Relaxed structures from a DFT study of CH3OH adsorbed on Si-terminated NbSi2(10-12)

They can include metastable forms and reference structures, such as a clean host or a free molecule. Learned potentials proposed many of the starting structures, and made any amorphous part.

A slab (CH4Nb27OSi60), relaxed in rev-vdW-DF2 with the first 45 atoms held:
93
Lattice="14.3393 0 0 -4.658 10.7008 0 0 0 25" pbc="T T F"
Si 10.837 1.617 6
Si 6.56 2.243 6.037
Si -0.275 5.184 6
Si 9.787 5.81 6.037
Si 2.952 8.751 6
Si -1.325 9.377 6.037
Si 13.782 0.504 6.487
Si 2.67 4.071 6.487
Si 5.897 7.638 6.487
Nb 8.364 0.541 6.881
Si 4.105 1.081 6.863
Nb 11.592 4.108 6.881
Si 7.332 4.648 6.863
Nb 0.479 7.674 6.881
Si 10.559 8.215 6.863
Nb 0.284 2.986 7.313
Nb 3.511 6.553 7.313
Nb 6.738 10.12 7.313
Nb 1.702 0.082 7.744
Nb 4.929 3.648 7.744
Nb 8.156 7.215 7.744
Si 9.119 3.031 7.763
Si -1.993 6.598 7.763
Si 1.234 10.165 7.763
Si 12.238 1.901 8.138
Si 1.126 5.468 8.138
Si 4.353 9.035 8.138
Si 6.803 2.023 8.588
Si 2.526 2.649 8.626
Si 10.03 5.59 8.588
Si 5.753 6.216 8.626
Si -1.082 9.157 8.588
Si 8.981 9.783 8.626
Si 9.748 0.911 9.076
Si -1.364 4.478 9.076
Si 1.863 8.045 9.076
Nb 4.331 0.947 9.47
Si 0.071 1.487 9.451
Nb 7.558 4.514 9.47
Si 3.298 5.054 9.451
Nb 10.785 8.081 9.47
Si 6.525 8.621 9.451
Nb 10.589 3.393 9.901
Nb -0.523 6.96 9.901
Nb 2.704 10.526 9.901
Nb 12.003 0.496 10.306
Si 5.093 3.441 10.321
Si 8.3 6.986 10.319
Nb 4.124 7.628 10.315
Si -2.813 10.549 10.324
Nb 0.91 4.106 10.443
Si 8.222 2.303 10.71
Si 11.407 5.869 10.697
Si 0.333 9.437 10.738
Si 2.816 2.406 11.111
Si 12.856 3.087 11.217
Si 1.764 6.739 11.199
Si 9.175 9.557 11.233
Si 4.949 10.194 11.165
Si 5.972 6.004 11.255
Si 5.728 1.329 11.656
Si 8.918 4.896 11.714
Si -2.162 8.456 11.731
Nb 0.291 1.345 12.046
Nb 3.571 4.934 12.005
Nb 6.764 8.515 12.032
Si -0.835 5.482 12.111
Si 10.462 1.897 12.208
Si 2.575 9.03 12.239
Nb 3.336 0.226 12.411
Nb 6.578 3.771 12.414
Nb 9.794 7.337 12.398
Si 12.258 0.204 12.943
Nb 7.96 0.887 12.868
Nb 11.16 4.447 12.872
Nb 0.074 8.025 12.945
Si 4.407 7.341 12.961
Si 1.754 3.184 13.171
Si 1.291 5.515 13.207
Si 7.421 6.197 13.232
Si -3.718 9.745 13.203
Si 4.221 2.643 13.254
Si 12.716 2.535 13.589
Si 8.896 3.283 13.601
Si -2.272 6.851 13.619
Si 4.97 9.768 13.556
Si 0.998 10.518 13.56
O 0.462 7.913 15.227
H -0.132 7.224 15.582
H 2.301 8.762 15.552
H 2.282 6.974 15.718
C 1.731 7.904 15.93
H 1.55 8.018 17.007

A slab (CH4Nb27OSi60), relaxed in rev-vdW-DF2 with the first 45 atoms held:
93
Lattice="14.3393 0 0 -4.658 10.7008 0 0 0 25" pbc="T T F"
Si 10.837 1.617 6
Si 6.56 2.243 6.037
Si -0.275 5.184 6
Si 9.787 5.81 6.037
Si 2.952 8.751 6
Si -1.325 9.377 6.037
Si 13.782 0.504 6.487
Si 2.67 4.071 6.487
Si 5.897 7.638 6.487
Nb 8.364 0.541 6.881
Si 4.105 1.081 6.863
Nb 11.592 4.108 6.881
Si 7.332 4.648 6.863
Nb 0.479 7.674 6.881
Si 10.559 8.215 6.863
Nb 0.284 2.986 7.313
Nb 3.511 6.553 7.313
Nb 6.738 10.12 7.313
Nb 1.702 0.082 7.744
Nb 4.929 3.648 7.744
Nb 8.156 7.215 7.744
Si 9.119 3.031 7.763
Si -1.993 6.598 7.763
Si 1.234 10.165 7.763
Si 12.238 1.901 8.138
Si 1.126 5.468 8.138
Si 4.353 9.035 8.138
Si 6.803 2.023 8.588
Si 2.526 2.649 8.626
Si 10.03 5.59 8.588
Si 5.753 6.216 8.626
Si -1.082 9.157 8.588
Si 8.981 9.783 8.626
Si 9.748 0.911 9.076
Si -1.364 4.478 9.076
Si 1.863 8.045 9.076
Nb 4.331 0.947 9.47
Si 0.071 1.487 9.451
Nb 7.558 4.514 9.47
Si 3.298 5.054 9.451
Nb 10.785 8.081 9.47
Si 6.525 8.621 9.451
Nb 10.589 3.393 9.901
Nb -0.523 6.96 9.901
Nb 2.704 10.526 9.901
Nb 12.003 0.496 10.306
Si 5.093 3.441 10.321
Si 8.299 6.986 10.319
Nb 4.124 7.628 10.315
Si -2.814 10.549 10.324
Nb 0.91 4.104 10.44
Si 8.222 2.305 10.709
Si 11.406 5.869 10.698
Si 0.332 9.437 10.736
Si 2.819 2.405 11.11
Si 12.856 3.088 11.219
Si 1.767 6.741 11.196
Si 9.175 9.558 11.234
Si 4.949 10.195 11.166
Si 5.973 6.003 11.254
Si 5.726 1.33 11.656
Si 8.918 4.896 11.714
Si -2.163 8.457 11.725
Nb 0.291 1.346 12.045
Nb 3.571 4.933 12.005
Nb 6.763 8.515 12.032
Si -0.837 5.483 12.118
Si 10.462 1.897 12.208
Si 2.575 9.028 12.238
Nb 3.334 0.223 12.413
Nb 6.578 3.77 12.414
Nb 9.791 7.338 12.398
Si 12.26 0.203 12.943
Nb 7.959 0.887 12.865
Nb 11.159 4.448 12.874
Nb 0.069 8.024 12.939
Si 4.41 7.341 12.963
Si 1.756 3.182 13.17
Si 1.291 5.506 13.19
Si 7.419 6.197 13.231
Si -3.716 9.745 13.204
Si 4.222 2.642 13.257
Si 12.715 2.534 13.59
Si 8.895 3.283 13.601
Si -2.277 6.864 13.619
Si 4.965 9.765 13.558
Si 1.001 10.514 13.554
O 0.498 7.774 15.197
H 2.517 8.034 15.427
H -0.34 7.773 15.692
C 1.61 8.192 16.024
H 1.519 9.258 16.282
H 1.646 7.57 16.929

A slab (CH4Nb27OSi60), relaxed in rev-vdW-DF2 with the first 45 atoms held:
93
Lattice="14.3393 0 0 -4.658 10.7008 0 0 0 25" pbc="T T F"
Si 10.837 1.617 6
Si 6.56 2.243 6.037
Si -0.275 5.184 6
Si 9.787 5.81 6.037
Si 2.952 8.751 6
Si -1.325 9.377 6.037
Si 13.782 0.504 6.487
Si 2.67 4.071 6.487
Si 5.897 7.638 6.487
Nb 8.364 0.541 6.881
Si 4.105 1.081 6.863
Nb 11.592 4.108 6.881
Si 7.332 4.648 6.863
Nb 0.479 7.674 6.881
Si 10.559 8.215 6.863
Nb 0.284 2.986 7.313
Nb 3.511 6.553 7.313
Nb 6.738 10.12 7.313
Nb 1.702 0.082 7.744
Nb 4.929 3.648 7.744
Nb 8.156 7.215 7.744
Si 9.119 3.031 7.763
Si -1.993 6.598 7.763
Si 1.234 10.165 7.763
Si 12.238 1.901 8.138
Si 1.126 5.468 8.138
Si 4.353 9.035 8.138
Si 6.803 2.023 8.588
Si 2.526 2.649 8.626
Si 10.03 5.59 8.588
Si 5.753 6.216 8.626
Si -1.082 9.157 8.588
Si 8.981 9.783 8.626
Si 9.748 0.911 9.076
Si -1.364 4.478 9.076
Si 1.863 8.045 9.076
Nb 4.331 0.947 9.47
Si 0.071 1.487 9.451
Nb 7.558 4.514 9.47
Si 3.298 5.054 9.451
Nb 10.785 8.081 9.47
Si 6.525 8.621 9.451
Nb 10.589 3.393 9.901
Nb -0.523 6.96 9.901
Nb 2.704 10.526 9.901
Nb 12.003 0.497 10.314
Si 5.085 3.425 10.321
Nb 0.896 4.06 10.309
Si 8.312 7.004 10.317
Nb 4.121 7.632 10.312
Si -2.803 10.559 10.318
Si 11.451 5.873 10.705
Si 0.335 9.437 10.706
Si 8.22 2.298 10.75
Si 12.836 3.067 11.178
Si 5.957 6.003 11.246
Si 1.727 6.633 11.18
Si 4.943 10.219 11.194
Si 2.731 2.438 11.258
Si 9.185 9.572 11.254
Si 5.734 1.328 11.711
Si 8.95 4.918 11.668
Si -2.18 8.463 11.71
Nb 0.314 1.387 12.035
Nb 3.543 4.951 12.035
Nb 6.77 8.52 12.028
Si 10.453 1.91 12.237
Si -0.648 5.466 12.209
Si 2.593 9.029 12.218
Nb 3.356 0.207 12.392
Nb 6.586 3.79 12.412
Nb 9.813 7.347 12.404
Si 12.271 0.237 12.947
Si 1.16 3.79 12.946
Nb 11.201 4.465 12.862
Si 4.399 7.332 12.948
Nb 0.078 8.008 12.856
Nb 7.977 0.882 12.971
Si 4.229 2.633 13.205
Si 7.432 6.214 13.199
Si -3.686 9.773 13.211
Si 0.982 10.385 13.549
Si 12.826 2.618 13.574
Si 8.917 3.415 13.574
Si 1.688 6.156 13.574
Si -2.194 6.864 13.604
Si 4.959 9.687 13.565
O 7.918 1.296 15.322
H 7.321 2.062 15.434
H 3.782 10.253 16.256
H 2.02 10.584 16.271
C 7.679 0.332 16.374
H 7.79 0.825 17.35

A slab (CH4Nb27OSi60), relaxed in rev-vdW-DF2 with the first 45 atoms held:
93
Lattice="14.3393 0 0 -4.658 10.7008 0 0 0 25" pbc="T T F"
Si 10.837 1.617 6
Si 6.56 2.243 6.037
Si -0.275 5.184 6
Si 9.787 5.81 6.037
Si 2.952 8.751 6
Si -1.325 9.377 6.037
Si 13.782 0.504 6.487
Si 2.67 4.071 6.487
Si 5.897 7.638 6.487
Nb 8.364 0.541 6.881
Si 4.105 1.081 6.863
Nb 11.592 4.108 6.881
Si 7.332 4.648 6.863
Nb 0.479 7.674 6.881
Si 10.559 8.215 6.863
Nb 0.284 2.986 7.313
Nb 3.511 6.553 7.313
Nb 6.738 10.12 7.313
Nb 1.702 0.082 7.744
Nb 4.929 3.648 7.744
Nb 8.156 7.215 7.744
Si 9.119 3.031 7.763
Si -1.993 6.598 7.763
Si 1.234 10.165 7.763
Si 12.238 1.901 8.138
Si 1.126 5.468 8.138
Si 4.353 9.035 8.138
Si 6.803 2.023 8.588
Si 2.526 2.649 8.626
Si 10.03 5.59 8.588
Si 5.753 6.216 8.626
Si -1.082 9.157 8.588
Si 8.981 9.783 8.626
Si 9.748 0.911 9.076
Si -1.364 4.478 9.076
Si 1.863 8.045 9.076
Nb 4.331 0.947 9.47
Si 0.071 1.487 9.451
Nb 7.558 4.514 9.47
Si 3.298 5.054 9.451
Nb 10.785 8.081 9.47
Si 6.525 8.621 9.451
Nb 10.589 3.393 9.901
Nb -0.523 6.96 9.901
Nb 2.704 10.526 9.901
Si 5.073 3.42 10.322
Nb 0.899 4.06 10.317
Si 8.296 6.981 10.325
Nb 4.117 7.63 10.306
Si -2.792 10.577 10.321
Nb 12.022 0.534 10.44
Si 8.177 2.304 10.697
Si 11.441 5.867 10.734
Si 0.337 9.438 10.711
Si 9.275 9.54 11.109
Si 12.883 3.173 11.198
Si 5.948 5.988 11.238
Si 1.722 6.628 11.166
Si 4.97 10.22 11.219
Si 2.744 2.436 11.26
Si 5.69 1.329 11.715
Si 8.947 4.891 11.729
Si -2.157 8.464 11.652
Nb 0.344 1.363 12.007
Nb 3.533 4.946 12.034
Nb 6.743 8.477 12.045
Si 10.268 1.916 12.11
Si -0.655 5.469 12.216
Si 2.576 9.034 12.208
Nb 3.35 0.202 12.416
Nb 6.57 3.769 12.404
Nb 9.785 7.358 12.414
Nb 7.932 0.883 12.873
Nb 11.193 4.455 12.931
Si 4.37 7.338 12.941
Nb 0.074 8.018 12.871
Si 1.165 3.786 12.969
Si 12.388 1.914 13.171
Si 4.195 2.629 13.233
Si 7.398 6.175 13.209
Si 8.218 10.299 13.176
Si -3.658 9.774 13.26
Si 8.859 3.303 13.627
Si 1.753 6.209 13.561
Si -2.238 6.959 13.552
Si 4.829 9.67 13.591
Si 1.01 10.419 13.603
O 12.032 4.263 15.097
H -1.363 4.518 15.113
H 10.358 4.314 16.268
C 11.371 4.728 16.301
H 11.323 5.827 16.313
H 11.912 4.35 17.179

A slab (CH4Nb27OSi60), relaxed in rev-vdW-DF2 with the first 45 atoms held:
93
Lattice="14.3393 0 0 -4.658 10.7008 0 0 0 25" pbc="T T F"
Si 10.837 1.617 6
Si 6.56 2.243 6.037
Si -0.275 5.184 6
Si 9.787 5.81 6.037
Si 2.952 8.751 6
Si -1.325 9.377 6.037
Si 13.782 0.504 6.487
Si 2.67 4.071 6.487
Si 5.897 7.638 6.487
Nb 8.364 0.541 6.881
Si 4.105 1.081 6.863
Nb 11.592 4.108 6.881
Si 7.332 4.648 6.863
Nb 0.479 7.674 6.881
Si 10.559 8.215 6.863
Nb 0.284 2.986 7.313
Nb 3.511 6.553 7.313
Nb 6.738 10.12 7.313
Nb 1.702 0.082 7.744
Nb 4.929 3.648 7.744
Nb 8.156 7.215 7.744
Si 9.119 3.031 7.763
Si -1.993 6.598 7.763
Si 1.234 10.165 7.763
Si 12.238 1.901 8.138
Si 1.126 5.468 8.138
Si 4.353 9.035 8.138
Si 6.803 2.023 8.588
Si 2.526 2.649 8.626
Si 10.03 5.59 8.588
Si 5.753 6.216 8.626
Si -1.082 9.157 8.588
Si 8.981 9.783 8.626
Si 9.748 0.911 9.076
Si -1.364 4.478 9.076
Si 1.863 8.045 9.076
Nb 4.331 0.947 9.47
Si 0.071 1.487 9.451
Nb 7.558 4.514 9.47
Si 3.298 5.054 9.451
Nb 10.785 8.081 9.47
Si 6.525 8.621 9.451
Nb 10.589 3.393 9.901
Nb -0.523 6.96 9.901
Nb 2.704 10.526 9.901
Nb 12.005 0.494 10.309
Si 5.098 3.434 10.325
Nb 0.893 4.064 10.31
Si 8.314 6.995 10.322
Nb 4.12 7.629 10.307
Si -2.809 10.554 10.314
Si 8.226 2.302 10.71
Si 11.446 5.871 10.71
Si 0.342 9.428 10.703
Si 12.838 3.07 11.183
Si 1.719 6.636 11.169
Si 4.948 10.205 11.184
Si 2.69 2.431 11.263
Si 5.961 6.001 11.253
Si 9.18 9.569 11.272
Si 5.74 1.299 11.686
Si 8.935 4.901 11.712
Si -2.18 8.45 11.705
Nb 0.314 1.383 12.045
Nb 3.537 4.968 12.02
Nb 6.761 8.515 12.037
Si 10.463 1.905 12.214
Si -0.656 5.474 12.222
Si 2.572 9.044 12.223
Nb 3.365 0.191 12.366
Nb 6.594 3.77 12.405
Nb 9.808 7.339 12.412
Si 12.257 0.224 12.944
Nb 7.966 0.892 12.873
Si 1.151 3.823 12.936
Nb 11.194 4.455 12.866
Si 4.38 7.369 12.942
Nb 0.077 8.028 12.863
Si 4.232 2.679 13.162
Si 7.416 6.202 13.219
Si -3.645 9.772 13.21
Si 12.795 2.588 13.577
Si 8.923 3.3 13.602
Si 1.741 6.225 13.565
Si -2.198 6.868 13.61
Si 4.924 9.736 13.579
Si 1.012 10.443 13.607
O 3.798 2.531 15.13
H 3.132 1.818 15.249
H 4.231 4.461 15.674
H 2.501 4.016 15.885
C 3.539 3.677 16.003
H 3.752 3.379 17.036
